Relaxed surfaces of Sn3Te7Ca4 (I4/mmm)

Miller indices refer to the conventional cell with roughly a = 4.5 Å, c = 44.5 Å. A slab's termination, or an adsorbate's site, needn't be the most stable one. Unless it was free, the lattice is the bulk crystal's, which may come from another functional.

A (001) slab (4 Ca, 3 Sn and 7 Te atoms), relaxed in r2SCAN+rVV10 with the first 6 atoms held:
14
Lattice="4.4823 0 0 0 4.4823 0 0 0 34.147" pbc="T T F"
Ca 0 0 13.91
Te 2.241 2.241 13.909
Te 0 0 17.082
Ca 2.241 2.241 17.081
Ca 0 0 20.256
Te 2.241 2.241 20.276
Te 2.241 2.241 7.587
Sn 0 0 7.719
Te 0 0 10.727
Ca 2.241 2.241 10.677
Te 0 0 23.498
Sn 2.241 2.241 23.607
Sn 0 0 26.481
Te 2.241 2.241 26.621

A (110) slab (16 Ca, 12 Sn and 28 Te atoms), relaxed in r2SCAN+rVV10:
56
Lattice="6.3389 0 0 -3.1695 22.2829 0 0 0 24.5284" pbc="T T F"
Te 3.176 6.415 7.432
Te -0.005 9.572 7.418
Te 3.174 12.711 7.418
Te -0.006 15.868 7.432
Te 3.169 0 7.508
Te -0.003 3.248 7.502
Te 3.173 19.035 7.502
Ca 0.005 6.441 7.646
Ca 3.165 9.571 7.635
Ca 0.005 12.712 7.635
Ca 3.164 15.842 7.646
Sn 0 0 7.657
Sn 3.17 3.226 7.669
Sn 0 19.057 7.669
Sn 3.169 0 10.45
Sn -0.001 3.19 10.452
Sn 3.17 19.093 10.452
Te 0 0 10.591
Te 3.166 3.208 10.596
Ca 3.174 6.396 10.605
Ca -0.006 9.561 10.621
Ca 3.175 12.722 10.621
Ca -0.005 15.887 10.605
Te 0.003 19.075 10.596
Te 0.005 6.368 10.734
Te 3.164 9.56 10.731
Te 0.005 12.722 10.731
Te 3.164 15.915 10.734
Te 3.175 6.368 13.795
Te -0.005 9.56 13.798
Te 3.175 12.722 13.798
Te -0.005 15.915 13.795
Te 3.169 0 13.937
Te -0.003 3.208 13.932
Ca 0.005 6.396 13.923
Ca 3.164 9.561 13.908
Ca 0.006 12.722 13.908
Ca 3.165 15.887 13.923
Te 3.173 19.075 13.932
Sn 0 0 14.078
Sn 3.169 3.19 14.077
Sn 0.001 19.093 14.077
Sn 3.169 0 16.872
Sn 0 3.226 16.859
Ca 3.175 6.441 16.882
Ca -0.005 9.571 16.893
Ca 3.174 12.712 16.893
Ca -0.005 15.842 16.882
Sn 3.169 19.057 16.859
Te 0 0 17.02
Te 3.166 3.248 17.026
Te 0.003 19.035 17.026
Te 0.006 6.415 17.096
Te 3.165 9.572 17.111
Te 0.005 12.711 17.111
Te 3.163 15.868 17.096

A (001) slab (4 Ca, 3 Sn and 7 Te atoms), relaxed in r2SCAN+rVV10 with the first 6 atoms held:
14
Lattice="4.4823 0 0 0 4.4823 0 0 0 34.1272" pbc="T T F"
Te 0 0 13.877
Ca 2.241 2.241 13.876
Ca 0 0 17.05
Te 2.241 2.241 17.07
Te 0 0 20.246
Sn 2.241 2.241 20.276
Te 0 0 7.448
Ca 2.241 2.241 7.634
Ca 0 0 10.665
Te 2.241 2.241 10.726
Te 2.241 2.241 23.481
Sn 0 0 23.584
Sn 2.241 2.241 26.449
Te 0 0 26.591

A (112) slab (32 Ca, 24 Sn and 56 Te atoms), relaxed in r2SCAN+rVV10:
112
Lattice="6.3389 0 0 0 45.0144 0 0 0 27.5715" pbc="T T F"
Te 0 22.031 7.674
Te 3.169 2.839 7.94
Sn 3.169 22.218 7.869
Sn 0 2.969 8.13
Te 3.169 25.189 8.091
Sn 0 25.038 8.214
Te 0 5.923 8.354
Te 0 28.398 8.368
Ca 3.169 5.883 8.583
Ca 3.169 28.416 8.587
Te 3.169 9.042 8.758
Te 3.169 31.528 8.782
Ca 0 9.048 8.997
Ca 0 31.476 8.985
Te 0 12.16 9.203
Te 0 34.631 9.192
Ca 3.169 12.123 9.422
Ca 3.169 34.599 9.405
Te 3.169 37.761 9.629
Te 3.169 15.28 9.668
Ca 0 37.698 9.84
Ca 0 15.231 9.861
Te 0 40.88 10.097
Te 0 18.396 10.232
Sn 3.169 40.849 10.235
Sn 3.169 18.38 10.335
Sn 0 21.563 10.537
Te 3.169 44.118 10.505
Sn 0 44.077 10.645
Te 3.169 21.627 10.733
Sn 3.169 2.248 10.771
Te 0 2.312 10.973
Te 0 24.776 11.147
Sn 3.169 24.767 11.087
Ca 0 5.436 11.521
Ca 0 27.942 11.492
Te 3.169 5.419 11.615
Te 3.169 27.905 11.632
Ca 3.169 8.574 11.939
Te 0 8.568 12.042
Ca 3.169 31.082 11.952
Te 0 31.065 12.058
Ca 0 11.712 12.381
Ca 0 34.21 12.368
Te 3.169 11.694 12.482
Te 3.169 34.2 12.472
Ca 3.169 14.854 12.82
Ca 3.169 37.346 12.781
Te 0 14.856 12.918
Te 0 37.365 12.908
Sn 0 40.556 13.054
Sn 0 18.031 13.171
Te 3.169 18.013 13.229
Te 3.169 40.521 13.158
Sn 3.169 43.732 13.429
Te 0 43.711 13.546
Te 0 21.133 14.026
Sn 3.169 21.111 14.143
Te 3.169 1.816 14.343
Sn 0 1.799 14.401
Te 3.169 24.323 14.413
Sn 0 24.288 14.517
Te 0 4.974 14.654
Te 0 27.479 14.664
Ca 3.169 4.975 14.751
Ca 3.169 27.497 14.79
Te 3.169 8.135 15.09
Te 3.169 30.644 15.099
Ca 0 8.117 15.191
Ca 0 30.633 15.203
Te 0 11.261 15.529
Te 0 33.779 15.513
Ca 3.169 11.255 15.633
Ca 3.169 33.761 15.62
Te 3.169 36.938 15.939
Te 3.169 14.41 15.956
Ca 0 14.393 16.051
Ca 0 36.901 16.08
Te 0 40.068 16.424
Sn 3.169 40.076 16.485
Te 0 17.517 16.599
Sn 3.169 17.581 16.8
Te 3.169 43.217 16.839
Sn 0 20.767 16.926
Sn 0 43.281 17.035
Te 3.169 20.726 17.067
Sn 3.169 1.449 17.237
Te 0 1.433 17.339
Sn 3.169 23.995 17.336
Te 0 23.964 17.474
Ca 0 4.598 17.71
Ca 0 27.146 17.731
Te 3.169 4.549 17.903
Te 3.169 27.083 17.942
Ca 3.169 7.706 18.149
Ca 3.169 30.245 18.166
Te 0 7.669 18.369
Te 0 30.213 18.379
Ca 0 10.781 18.575
Ca 0 33.367 18.586
Te 3.169 10.788 18.814
Te 3.169 33.316 18.789
Ca 3.169 13.946 18.989
Ca 3.169 36.428 18.985
Te 0 13.907 19.218
Te 0 36.445 19.204
Sn 0 16.86 19.441
Sn 0 39.805 19.357
Te 3.169 39.655 19.481
Te 3.169 16.99 19.632
Sn 3.169 42.626 19.703
Te 0 42.813 19.898

A (114) slab (16 Ca, 12 Sn and 28 Te atoms), relaxed in r2SCAN+rVV10:
56
Lattice="6.3389 0 0 3.1695 23.167 0 0 0 28.5355" pbc="T T F"
Te 6.339 1.357 7.622
Sn 3.169 1.474 7.8
Te 3.169 4.36 8.423
Ca 6.339 4.304 8.64
Te 6.339 7.432 9.172
Ca 3.169 7.42 9.415
Te 3.169 20.571 9.698
Sn 6.339 20.711 9.936
Te 3.169 10.49 9.986
Ca 6.339 10.427 10.202
Sn 6.339 0.364 10.356
Te 3.169 0.476 10.58
Te 6.339 13.543 10.835
Ca 3.169 13.472 11.015
Ca 3.169 3.551 11.522
Te 6.339 3.502 11.588
Te 3.169 16.602 11.743
Sn 6.339 16.553 11.886
Ca 6.339 6.586 12.281
Te 3.169 6.577 12.382
Sn 3.169 19.735 12.482
Te 6.339 19.749 12.676
Ca 3.169 9.658 13.087
Te 6.339 9.619 13.183
Te 3.169 22.715 13.838
Ca 6.339 12.721 13.908
Sn 6.339 22.649 13.948
Te 3.169 12.707 13.994
Te 3.169 2.655 14.541
Ca 6.339 2.641 14.628
Sn 3.169 15.88 14.588
Te 6.339 15.814 14.697
Ca 3.169 5.704 15.448
Te 6.339 5.743 15.353
Te 3.169 18.78 15.859
Sn 6.339 18.794 16.053
Te 3.169 8.785 16.154
Ca 6.339 8.777 16.254
Sn 3.169 21.976 16.65
Te 6.339 21.927 16.792
Te 6.339 11.86 16.947
Ca 3.169 11.811 17.013
Ca 3.169 1.891 17.52
Te 6.339 1.819 17.701
Te 3.169 14.886 17.956
Sn 6.339 14.998 18.18
Ca 6.339 4.936 18.333
Te 3.169 4.872 18.549
Sn 3.169 17.818 18.599
Te 6.339 17.958 18.838
Ca 3.169 7.942 19.121
Te 6.339 7.93 19.363
Ca 6.339 11.058 19.895
Te 3.169 11.002 20.112
Sn 3.169 13.888 20.735
Te 6.339 14.005 20.914
